Relaxed structures: C2/c BiO2(100) on F-43m BN(110)

2 cells of BiO2(100) on 6 of BN(110), with [010] along [1-10]; the film is strained by −1.1% and −2.6% in the plane and +1.4% along its normal. The learned potential PET-MAD placed the film on the substrate, for up to three pairs of terminations. DFT then relaxed up to 6 Å on each side of the interface, with the rest of the substrate held and the rest of the film rigid, and the same atoms of each slab alone.

The strained slab of C2/c BiO2(100) alone (32 Bi and 64 O atoms), relaxed in r2SCAN+rVV10:
96
Lattice="5.1061 0 0 0 10.8317 0 0 0 35.84" pbc="T T F"
Bi 4.762 0.593 6.653
Bi 4.762 6.009 6.653
O 3.84 2.419 7.158
O 2.916 5.189 7.199
O 3.84 7.835 7.158
O 2.916 10.605 7.199
O 1.037 7.155 8.15
O 1.036 1.739 8.15
O 0.337 4.665 8.293
O 0.337 10.081 8.293
Bi 2.113 0.167 9.046
Bi 4.559 2.897 9.011
Bi 2.113 5.583 9.046
Bi 4.559 8.313 9.011
O 3.712 1.206 9.931
O 2.903 3.858 9.885
O 3.711 6.622 9.931
O 2.903 9.273 9.886
O 0.32 3.362 10.843
O 0.32 8.778 10.843
O 1.247 0.649 10.882
O 1.247 6.065 10.882
Bi 1.997 2.506 11.976
Bi 4.665 5.216 11.978
Bi 1.997 7.922 11.976
Bi 4.665 10.632 11.978
O 0.334 1.636 13.092
O 1.22 4.343 13.091
O 0.334 7.052 13.092
O 1.22 9.758 13.091
O 2.957 1.088 14.093
O 3.705 3.799 14.09
O 2.957 6.504 14.093
O 3.705 9.215 14.09
Bi 4.606 2.11 14.948
Bi 2.053 4.817 14.949
Bi 4.606 7.526 14.948
Bi 2.053 10.232 14.949
O 0.406 0.425 15.809
O 1.148 3.131 15.807
O 0.406 5.84 15.809
O 1.148 8.547 15.807
O 3.769 2.588 16.802
O 2.889 5.293 16.804
O 3.769 8.004 16.802
O 2.889 10.709 16.804
Bi 2.111 1.71 17.921
Bi 4.55 4.416 17.919
Bi 2.111 7.126 17.921
Bi 4.55 9.832 17.919
O 3.773 0.837 19.034
O 2.887 3.547 19.035
O 3.773 6.253 19.034
O 2.887 8.963 19.035
O 1.152 0.293 20.033
O 0.404 2.999 20.035
O 1.152 5.709 20.033
O 0.404 8.415 20.035
Bi 4.606 1.311 20.892
Bi 2.053 4.021 20.891
Bi 4.606 6.727 20.892
Bi 2.053 9.437 20.891
O 3.701 5.042 21.75
O 3.701 10.458 21.75
O 2.959 2.335 21.752
O 2.959 7.751 21.752
O 0.336 1.788 22.747
O 1.216 4.499 22.744
O 0.336 7.203 22.747
O 1.216 9.915 22.744
Bi 1.997 0.911 23.862
Bi 4.665 3.621 23.864
Bi 1.997 6.327 23.862
Bi 4.665 9.037 23.864
O 0.309 0.068 24.968
O 1.25 2.776 24.997
O 0.309 5.484 24.968
O 1.25 8.192 24.997
O 2.952 4.941 25.906
O 2.952 10.357 25.906
O 3.772 2.298 25.976
O 3.772 7.714 25.976
Bi 4.552 0.557 26.803
Bi 2.099 3.253 26.831
Bi 4.552 5.973 26.803
Bi 2.099 8.669 26.831
O 1.244 1.46 27.544
O 1.244 6.876 27.544
O 0.508 4.388 27.703
O 0.508 9.804 27.703
O 3.764 0.942 28.668
O 2.823 3.724 28.695
O 3.764 6.358 28.668
O 2.823 9.14 28.695
Bi 1.9 0.133 29.21
Bi 1.9 5.549 29.21
